Relaxed crystal structures

La2SF4 (R-3m), relaxed in r2SCAN:
{"group": "R-3m", "cell": {"a": 4.16, "c": 22.679}, "sites": [["La", "6c", 0, 0, 0.2454], ["S", "3a", 0, 0, 0], ["F", "6c", 0, 0, 0.1386], ["F", "6c", 0, 0, 0.4291]]}

LaAcF6 (P-6m2), relaxed in r2SCAN:
{"group": "P-6m2", "cell": {"a": 4.231, "c": 7.463}, "sites": [["La", "1c", "1/3", "2/3", 0], ["Ac", "1f", "2/3", "1/3", 0.5], ["F", "1a", 0, 0, 0], ["F", "1b", 0, 0, 0.5], ["F", "2h", "1/3", "2/3", 0.326], ["F", "2i", "2/3", "1/3", 0.1649]]}

LaTaF8 (P422), relaxed in r2SCAN:
{"group": "P422", "cell": {"a": 5.068, "c": 4.866}, "sites": [["La", "1a", 0, 0, 0], ["Ta", "1d", 0.5, 0.5, 0.5], ["F", "8p", 0.2058, 0.347, 0.2737]]}

LaTaF8 (P-42m), relaxed in r2SCAN:
{"group": "P-42m", "cell": {"a": 4.905, "c": 5.187}, "sites": [["La", "1a", 0, 0, 0], ["Ta", "1b", 0.5, 0.5, 0.5], ["F", "4n", 0.2353, 0.2353, 0.364], ["F", "4n", 0.3133, 0.3133, 0.8077]]}

LaTaF8 (P-4), relaxed in r2SCAN:
{"group": "P-4", "cell": {"a": 4.862, "c": 5.185}, "sites": [["La", "1a", 0, 0, 0], ["Ta", "1d", 0.5, 0.5, 0.5], ["F", "4h", 0.1946, 0.2772, 0.3641], ["F", "4h", 0.2821, 0.347, 0.8079]]}

LaF3 (P63/mmc), relaxed in PBEsol:
{"group": "P6_3/mmc", "cell": {"a": 4.129, "c": 7.288}, "sites": [["La", "2c", "1/3", "2/3", 0.25], ["F", "2b", 0, 0, 0.25], ["F", "4f", "1/3", "2/3", 0.5799]]}
